Relaxed surfaces of CuGe4Ta16C8Se8 (R3m)

Miller indices refer to the conventional cell with roughly a = 6.6 Å, c = 45.9 Å. A slab's termination, or an adsorbate's site, needn't be the most stable one. Unless it was free, the lattice is the bulk crystal's, which may come from another functional.

A (0001) slab with O added as an adsorbate (C16Cu2Ge8OSe16Ta32), relaxed in r2SCAN with the first 65 atoms held:
75
Lattice="6.6438 0 0 0 11.5074 0 0 0 30.5264" pbc="T T F"
Cu 0 11.497 6.455
Se 1.694 0.984 7.72
Se 4.95 0.985 7.721
Se 0 3.837 7.745
Se 0 9.538 7.72
Se 3.322 9.588 7.744
Se 3.322 3.846 7.754
Se 1.664 6.707 7.753
Se 4.98 6.707 7.753
Ta 0 1.927 9.507
Ta 3.322 1.918 9.517
Ta 1.653 4.79 9.507
Ta 4.991 4.79 9.507
Ta 0 7.672 9.517
Ta 3.322 7.68 9.507
Ta 1.669 10.544 9.507
Ta 4.975 10.544 9.507
C 0 0 10.651
C 3.322 0.011 10.652
C 1.67 2.872 10.652
C 4.974 2.872 10.652
C 0 5.764 10.652
C 3.322 5.754 10.651
C 1.652 8.625 10.652
C 4.992 8.625 10.652
Ta 1.659 0.958 11.79
Ta 4.985 0.958 11.79
Ta 0 3.836 11.773
Ta 3.322 3.838 11.79
Ta 1.663 6.712 11.79
Ta 4.981 6.712 11.79
Ta 0 9.592 11.79
Ta 3.322 9.59 11.773
Ge 0 1.925 13.66
Ge 3.322 1.918 13.656
Ge 1.654 4.791 13.66
Ge 4.989 4.791 13.66
Ge 0 7.672 13.656
Ge 3.322 7.679 13.66
Ge 1.668 10.545 13.66
Ge 4.976 10.545 13.66
Ta 1.659 0.958 15.529
Ta 4.985 0.958 15.529
Ta 0 3.836 15.542
Ta 3.322 3.838 15.529
Ta 1.663 6.711 15.529
Ta 4.981 6.711 15.529
Ta 0 9.592 15.529
Ta 3.322 9.59 15.542
C 0 0 16.656
C 3.322 0.002 16.671
C 1.663 2.876 16.671
C 4.981 2.876 16.671
C 0 5.756 16.671
C 3.322 5.754 16.656
C 1.659 8.63 16.671
C 4.985 8.63 16.671
Ta 0 1.891 17.819
Ta 3.322 1.918 17.825
Ta 1.684 4.808 17.819
Ta 4.96 4.808 17.819
Ta 3.322 7.645 17.819
Ta 0 7.672 17.825
Ta 1.638 10.562 17.819
Ta 5.006 10.562 17.819
Se 0.041 3.809 19.48
Se 1.662 0.948 19.588
Se 4.984 0.955 19.589
Se 3.267 3.804 19.629
Se 1.659 6.715 19.588
Se 4.975 6.778 19.621
Se 0.004 9.596 19.583
Se 3.318 9.595 19.559
Cu 4.895 4.849 20.949
O 6.565 3.893 21.216
